Relaxed structures from a DFT study of the asymmetric 22.6° grain boundary (13 -11 3)/(7 13 -9) (Σ13) in L12 Al3Sc

They can include metastable forms and reference structures, such as a clean host or a free molecule. Learned potentials proposed many of the starting structures, and made any amorphous part.

A form of the boundary (399 Al and 133 Sc atoms), relaxed in r2SCAN:
532
Lattice="15.2907 0 0.0008 -3.2766 18.8858 -0.0062 4.1311 3.6561 32.2715" pbc="T T T"
Al 0 0 0
Al 7.645 0 0
Al -1.638 9.443 0
Sc 6.007 9.443 0
Sc 6.008 2.369 0.222
Al 4.376 11.821 0.222
Al 12.011 11.809 0.228
Al 13.649 2.365 0.278
Al 4.373 4.741 0.463
Al 11.998 4.731 0.518
Sc 2.736 14.178 0.471
Al 10.372 14.168 0.474
Sc 2.742 7.116 0.714
Al 10.359 7.089 0.738
Al 8.737 16.542 0.734
Al 1.101 16.555 0.668
Sc -0.547 18.923 0.913
Al 1.093 9.484 0.95
Al 8.723 9.466 0.962
Al 7.11 18.917 0.975
Al 1.1 2.41 1.182
Al 8.743 2.407 1.204
Al 7.098 11.843 1.201
Sc -0.533 11.858 1.161
Sc -0.548 4.774 1.446
Al 7.101 4.763 1.433
Al -2.188 14.208 1.381
Al 5.462 14.22 1.429
Al 3.833 16.585 1.646
Sc 11.477 16.576 1.631
Al 5.463 7.136 1.673
Al 13.091 7.129 1.656
Al 3.821 9.51 1.891
Sc 11.454 9.495 1.89
Al 9.842 18.946 1.924
Al 2.192 18.952 1.863
Al 3.836 2.433 2.116
Al 2.185 11.877 2.144
Al 9.818 11.863 2.137
Sc 11.473 2.417 2.189
Al 0.565 14.238 2.349
Al 2.196 4.813 2.369
Al 9.828 4.792 2.422
Sc 8.2 14.245 2.403
Al 0.558 7.18 2.599
Sc 8.172 7.151 2.63
Al -1.075 16.621 2.551
Al 6.568 16.621 2.642
Al -1.085 9.562 2.829
Al -2.709 18.986 2.832
Sc 4.936 18.994 2.848
Al 6.544 9.536 2.854
Al 12.55 11.908 3.045
Al 6.553 2.464 3.062
Al 14.206 2.477 3.115
Sc 4.893 11.908 3.072
Sc 4.913 4.817 3.34
Al 3.273 14.27 3.305
Al 10.919 14.273 3.344
Al 12.525 4.825 3.37
Sc 1.65 16.635 3.513
Al 3.28 7.185 3.561
Al 10.863 7.173 3.615
Al 9.307 16.638 3.584
Al 0.027 19.029 3.748
Al 9.243 9.529 3.825
Sc 1.653 9.563 3.808
Al 7.679 19.005 3.866
Sc 1.691 2.534 3.998
Al 9.31 2.483 4.052
Al 7.619 11.928 4.054
Al 0.042 11.957 4.055
Sc -1.621 14.311 4.164
Al 7.642 4.848 4.317
Al 0.029 4.884 4.286
Al 6.007 14.333 4.289
Sc 13.642 7.253 4.42
Al 12.022 16.648 4.432
Al 6.02 7.207 4.521
Al 4.381 16.711 4.476
Al 11.981 9.591 4.66
Al 2.726 19.051 4.684
Al 4.368 9.607 4.756
Sc 10.422 19.041 4.766
Al 4.379 2.52 5.033
Sc 10.345 11.913 4.998
Al 12.019 2.514 5.089
Al 2.726 11.945 5.11
Al 1.062 14.3 5.257
Al 8.743 14.315 5.25
Al -0.529 16.699 5.345
Al 2.757 4.848 5.368
Sc 10.299 4.815 5.411
Al 1.109 7.234 5.465
Sc 7.17 16.71 5.542
Al 8.669 7.21 5.552
Al -0.539 9.702 5.637
Al -2.111 19.237 5.59
Sc 7.06 9.595 5.72
Al 13.153 12.063 5.814
Al 5.559 19.126 5.786
Sc 7.164 2.533 5.852
Al 14.797 2.616 5.88
Al 5.482 12.05 5.895
Sc 3.762 14.443 6.097
Al 5.473 4.879 6.237
Al 13.081 5.044 6.152
Al 11.519 14.355 6.203
Al 2.117 16.75 6.34
Sc 3.854 7.304 6.352
Al 11.354 7.309 6.425
Al 10 16.696 6.501
Sc 0.522 19.033 6.637
Al 9.707 9.58 6.706
Al 2.136 9.583 6.766
Al 8.381 19.1 6.836
Al -1.122 14.555 7.038
Al 12.694 17.157 6.971
Al 2.289 2.599 7.081
Al 14.196 7.497 7.083
Al 8.046 11.945 7.095
Al 6.444 14.312 7.144
Sc 0.47 4.894 7.205
Sc 0.54 11.961 7.244
Al 4.832 16.929 7.187
Al 9.89 2.393 7.31
Sc 12.5 9.857 7.345
Al 3.294 19.15 7.391
Al 4.804 9.965 7.454
Al 8.093 4.593 7.605
Al 11.146 19.372 7.553
Al 4.998 2.711 7.798
Al 10.732 12.09 7.837
Sc 12.792 2.891 7.91
Al 3.632 12.344 7.973
Sc 9.097 14.429 8.075
Al 1.605 14.534 8.162
Al 10.874 5.092 8.291
Sc 3.354 5.116 8.421
Al 6.005 6.343 8.447
Al 1.362 7.282 8.47
Al 13.24 12.611 8.48
Sc 8.825 7.167 8.599
Al -0.539 16.599 8.688
Al 4.275 15.019 8.847
Al 7.046 16.41 8.808
Al 13.522 5.753 8.856
Sc 11.941 15.348 8.866
Al 6.568 8.953 9.141
Al 11.547 7.853 9.167
Al 3.863 7.972 9.165
Sc 2.221 17.2 9.161
Al 9.665 17.237 9.172
Al 1.6 9.807 9.491
Al 9.269 9.858 9.452
Al 12.497 18.147 9.5
Al 4.835 18.296 9.503
Al -0.087 19.154 9.542
Sc 14.233 8.673 9.574
Sc 7.523 19.202 9.626
Al 5.9 1.13 9.854
Al 8.575 2.116 9.853
Sc 16.226 2.087 9.864
Al 7.026 11.692 9.899
Al 11.966 10.592 9.988
Al 10.223 19.996 9.993
Sc 4.322 10.624 10.094
Al 14.769 11.396 10.179
Al 2.073 12.447 10.231
Al 3.68 2.969 10.271
Al 11.293 2.999 10.309
Sc 6.403 3.941 10.343
Al 14.075 3.825 10.55
Sc 9.718 12.464 10.471
Sc -0.182 14.257 10.549
Al 1.446 4.861 10.562
Al 9.14 4.87 10.601
Al 4.905 13.279 10.664
Al 7.518 14.322 10.687
Al 12.374 13.403 10.841
Al 4.288 5.767 10.988
Al 2.588 15.116 11.046
Al 10.165 15.184 11.048
Sc 11.868 5.708 11.062
Al 7.031 6.713 11.111
Sc 5.312 16.093 11.323
Al 13.002 16.105 11.345
Al 14.645 6.58 11.359
Sc 2.076 7.6 11.432
Al 9.736 7.623 11.392
Al 0.428 16.997 11.459
Al 8.039 17.014 11.521
Al 4.85 8.473 11.744
Al 12.471 8.442 11.826
Al 3.158 17.914 11.765
Sc 10.775 17.893 11.826
Sc 7.551 9.473 11.885
Al 5.901 18.862 12.01
Al 13.538 18.859 11.959
Al 15.198 9.377 12.073
Al 10.275 10.306 12.235
Sc 0.973 19.745 12.21
Al 2.585 10.325 12.253
Al 8.599 19.751 12.27
Al 6.986 1.814 12.388
Al 14.652 1.77 12.453
Sc 12.998 11.213 12.547
Al 2.058 2.698 12.612
Al 5.366 11.24 12.554
Sc 9.707 2.728 12.653
Al 0.427 12.169 12.686
Al 8.051 12.186 12.711
Al 4.811 3.62 12.838
Al 12.451 3.594 12.923
Al 7.528 4.554 13.044
Sc 3.155 13.056 12.959
Al 10.78 13.066 13.039
Sc 15.202 4.505 13.167
Al 5.89 14.006 13.214
Al 13.575 13.985 13.213
Al 2.629 5.441 13.338
Al 10.235 5.461 13.362
Al 0.947 14.882 13.369
Sc 8.613 14.919 13.457
Sc 5.363 6.365 13.586
Al 13.004 6.342 13.66
Al 3.693 15.81 13.657
Al 11.353 15.807 13.69
Al 8.082 7.292 13.794
Al 15.752 7.253 13.9
Al 6.427 16.739 13.915
Sc 14.084 16.745 13.9
Al 3.174 8.196 14.093
Sc 10.796 8.19 14.103
Al 1.509 17.647 14.112
Al 9.147 17.651 14.17
Al 5.917 9.11 14.336
Al 13.543 9.091 14.391
Sc 4.24 18.567 14.355
Al 11.899 18.562 14.391
Sc 0.982 10.032 14.613
Al 8.621 10.038 14.568
Al -0.674 19.487 14.585
Al 6.975 19.484 14.62
Al 3.709 10.951 14.836
Al 2.072 20.404 14.794
Al 11.351 10.937 14.86
Sc 9.716 20.389 14.86
Al 8.074 2.425 15.031
Al 15.729 2.409 15.068
Sc 6.441 11.879 15.089
Al 14.088 11.873 15.084
Sc 3.163 3.333 15.269
Al 10.803 3.334 15.294
Al 1.515 12.795 15.302
Al 9.154 12.794 15.346
Al 5.896 4.248 15.488
Al 13.541 4.243 15.543
Al 4.251 13.715 15.555
Sc 11.891 13.702 15.582
Sc 8.619 5.167 15.721
Al 16.278 5.161 15.767
Al 6.983 14.625 15.821
Al 14.618 14.631 15.794
Al 3.703 6.08 15.975
Al 11.353 6.073 16.002
Sc 2.054 15.544 15.997
Al 9.706 15.537 16.074
Al 6.441 6.994 16.198
Sc 14.093 6.987 16.275
Al 4.794 16.458 16.271
Al 12.444 16.451 16.298
Al 1.529 7.901 16.479
Al 9.164 7.906 16.452
Al -0.131 17.371 16.505
Sc 7.528 17.364 16.551
Sc 4.256 8.83 16.69
Al 11.895 8.817 16.717
Al 2.606 18.289 16.729
Al 10.251 18.284 16.785
Al 6.993 9.738 16.926
Al 14.632 9.737 16.971
Al 5.344 19.198 16.978
Sc 12.984 19.198 17.004
Al 2.059 10.658 17.188
Sc 9.706 10.653 17.183
Al 0.418 20.123 17.204
Al 8.073 20.106 17.242
Sc 6.431 2.143 17.413
Al 4.795 11.595 17.413
Al 12.438 11.58 17.436
Al 14.075 2.127 17.478
Al 9.172 3.048 17.652
Al 16.82 3.045 17.687
Al 7.526 12.494 17.704
Sc 15.165 12.499 17.659
Al 4.248 3.969 17.881
Sc 11.907 3.965 17.917
Al 2.604 13.44 17.881
Al 10.23 13.422 17.937
Al 7 4.881 18.103
Al 14.638 4.885 18.16
Sc 5.351 14.342 18.169
Al 12.973 14.336 18.18
Sc 2.062 5.786 18.372
Al 9.72 5.793 18.357
Al 0.395 15.279 18.373
Al 8.065 15.239 18.478
Al 4.794 6.725 18.583
Al 12.454 6.722 18.616
Al 3.143 16.19 18.612
Sc 10.783 16.167 18.687
Sc 7.534 7.612 18.815
Al 15.2 7.65 18.903
Al 5.912 17.07 18.911
Al 13.518 17.091 18.935
Al 2.572 8.547 19.06
Al 10.257 8.526 19.059
Sc 0.945 18.027 19.105
Al 5.367 9.466 19.234
Al 8.619 17.978 19.229
Sc 12.992 9.476 19.313
Al 3.696 18.938 19.349
Al 11.336 18.912 19.434
Al 8.096 10.345 19.562
Al 15.72 10.362 19.587
Sc 6.44 19.804 19.62
Sc 3.149 11.318 19.726
Al 10.781 11.292 19.719
Al 14.089 19.833 19.66
Al 1.494 20.762 19.82
Al 9.161 20.718 19.884
Al 7.548 2.781 20.002
Al 5.872 12.226 20.037
Al 13.562 12.206 20.02
Sc 15.174 2.787 20.063
Al 0.949 13.154 20.2
Al 2.609 3.673 20.314
Al 10.246 3.67 20.262
Sc 5.372 4.638 20.446
Sc 8.596 13.058 20.387
Al 3.675 14.089 20.447
Al 12.989 4.618 20.507
Al 11.297 14.059 20.528
Al 8.108 5.518 20.752
Al 15.719 5.534 20.813
Sc 14.071 14.931 20.84
Al 3.145 6.427 20.927
Sc 10.834 6.439 20.949
Al 6.411 14.908 20.88
Al 1.502 15.951 20.914
Al 5.982 7.348 21.224
Al 13.559 7.416 21.226
Al 9.116 15.818 21.161
Sc 4.279 16.824 21.21
Al 11.859 16.764 21.284
Al 3.773 9.129 21.432
Al 8.629 8.209 21.585
Al 11.241 9.252 21.608
Sc 16.329 8.275 21.723
Al 7.006 17.661 21.672
Al 14.7 17.671 21.71
Al 2.072 18.707 21.723
Sc 6.429 10.068 21.801
Sc 9.744 18.59 21.929
Al 14.073 10.085 22.041
Al 4.854 19.533 21.963
Al 12.467 19.563 22.002
Al 1.377 11.136 22.093
Sc 11.824 11.907 22.178
Al 5.924 2.536 22.28
Al 4.181 11.939 22.285
Al 9.12 10.84 22.373
Sc -0.079 20.444 22.408
Al 7.572 20.416 22.42
Al 10.246 21.401 22.418
Sc 8.624 3.33 22.647
Al 16.233 3.377 22.73
Sc 1.913 13.858 22.699
Al 11.312 4.235 22.769
Al 3.65 4.385 22.773
Al 6.878 12.674 22.821
Al 14.547 12.725 22.781
Al 6.482 5.295 23.101
Sc 13.925 5.332 23.111
Al 9.579 13.579 23.132
Al 12.284 14.559 23.107
Al 4.6 14.678 23.105
Sc 4.206 7.183 23.406
Al 11.872 7.513 23.426
Al 2.625 16.779 23.417
Al 9.101 6.122 23.465
Al 16.686 5.933 23.584
Sc 7.322 15.365 23.673
Al 2.907 9.92 23.793
Al 14.785 15.25 23.803
Al 10.142 16.188 23.826
Sc 12.792 17.416 23.852
Al 5.273 17.439 23.981
Al 14.542 7.998 24.111
Sc 7.049 8.102 24.197
Al 12.515 10.187 24.299
Al 5.415 10.441 24.436
Sc 3.355 19.641 24.362
Al 11.149 19.821 24.475
Al 5.001 3.159 24.72
Al 8.054 17.939 24.667
Al 11.343 12.566 24.819
Al 12.853 3.381 24.881
Sc 3.647 12.675 24.927
Sc 15.607 10.57 25.029
Al 6.257 20.138 24.962
Al 11.315 5.603 25.086
Al 9.703 8.22 25.128
Sc 15.677 17.638 25.067
Al 17.269 7.976 25.234
Al 8.101 10.586 25.178
Al 1.95 15.035 25.189
Al 13.858 19.932 25.192
Al 3.453 5.374 25.302
Al 7.766 3.432 25.437
Al 14.011 12.949 25.507
Sc 15.625 3.499 25.635
Al 6.44 12.951 25.567
Al 6.147 5.836 25.772
Al 4.793 15.222 25.848
Al 14.03 5.781 25.933
Sc 12.293 15.228 25.921
Al 10.674 17.653 26.035
Al 4.628 8.176 26.07
Al 3.066 17.488 26.121
Sc 12.385 8.088 26.175
Al 10.665 10.481 26.377
Al 1.35 19.916 26.392
Sc 8.983 19.999 26.42
Al 10.588 3.405 26.486
Al 2.994 10.469 26.458
Al 16.685 12.83 26.635
Sc 9.087 12.936 26.552
Al 18.258 3.295 26.683
Sc 8.977 5.822 26.731
Al 7.478 15.322 26.721
Al 15.038 15.297 26.808
Al 16.676 5.832 26.928
Sc 5.848 17.717 26.861
Al 13.39 17.683 26.904
Al 7.404 8.216 27.022
Al 15.085 8.231 27.015
Al 13.421 10.587 27.163
Al 4.128 20.017 27.183
Al 11.768 20.011 27.239
Sc 5.802 10.618 27.275
Sc 5.724 3.491 27.507
Al 11.779 12.925 27.517
Al 13.42 3.48 27.589
Al 4.166 12.941 27.612
Al 11.766 5.821 27.796
Al 4.124 5.884 27.841
Al 10.126 15.324 27.751
Sc 2.505 15.279 27.853
Al 10.14 8.199 27.983
Al 16.118 17.648 27.986
Al 8.505 17.684 27.956
Sc 17.767 8.221 28.108
Al 8.527 10.604 28.219
Al 16.105 10.574 28.217
Al 6.837 20.048 28.22
Sc 14.456 19.997 28.275
Al 8.468 3.526 28.406
Al 6.904 13.003 28.448
Al 16.12 3.502 28.525
Sc 14.493 12.968 28.464
Al 6.84 5.894 28.688
Al 12.867 15.347 28.712
Al 5.284 15.359 28.658
Sc 14.497 5.896 28.76
Al 5.228 8.258 28.929
Al 3.622 17.706 28.902
Sc 11.234 17.715 28.932
Al 12.874 8.261 28.968
Al 3.597 10.624 29.227
Sc 11.254 10.623 29.201
Al 1.941 20.055 29.157
Al 9.594 20.067 29.211
Sc 11.211 3.538 29.425
Al 18.856 3.545 29.441
Al 9.603 12.995 29.419
Al 17.232 12.97 29.443
Al 9.579 5.911 29.631
Sc 7.975 15.381 29.642
Al 17.222 5.91 29.721
Al 15.589 15.352 29.673
Sc 7.946 8.287 29.869
Al 15.582 8.294 29.923
Al 6.319 17.74 29.85
Al 13.951 17.719 29.903
Al 6.329 10.668 30.135
Al 13.962 10.655 30.129
Sc 4.673 20.114 30.083
Al 12.31 20.098 30.156
Al 6.304 3.586 30.348
Al 13.955 3.58 30.409
Sc 4.693 13.037 30.382
Al 12.325 13.022 30.381
Al 12.314 5.947 30.626
Sc 4.67 5.956 30.641
Al 3.056 15.402 30.616
Al 10.684 15.396 30.599
Al 10.685 8.312 30.844
Al 9.046 17.769 30.84
Sc 16.695 17.758 30.826
Al 18.335 8.324 30.892
Al 9.049 10.689 31.072
Sc 16.68 10.674 31.111
Al 7.403 20.125 31.069
Al 15.047 20.122 31.091
Al 9.037 3.615 31.297
Al 15.054 13.048 31.322
Al 7.424 13.065 31.311
Sc 16.694 3.609 31.359
Al 7.41 5.989 31.538
Al 5.788 15.442 31.535
Al 15.045 5.977 31.604
Sc 13.404 15.415 31.558
Al 5.775 8.363 31.799
Sc 13.411 8.353 31.801
Al 4.148 17.801 31.754
Al 11.774 17.79 31.809
Al 4.135 10.723 32.044
Al 2.498 20.167 31.994
Al 11.77 10.71 32.05
Sc 10.139 20.162 32.051
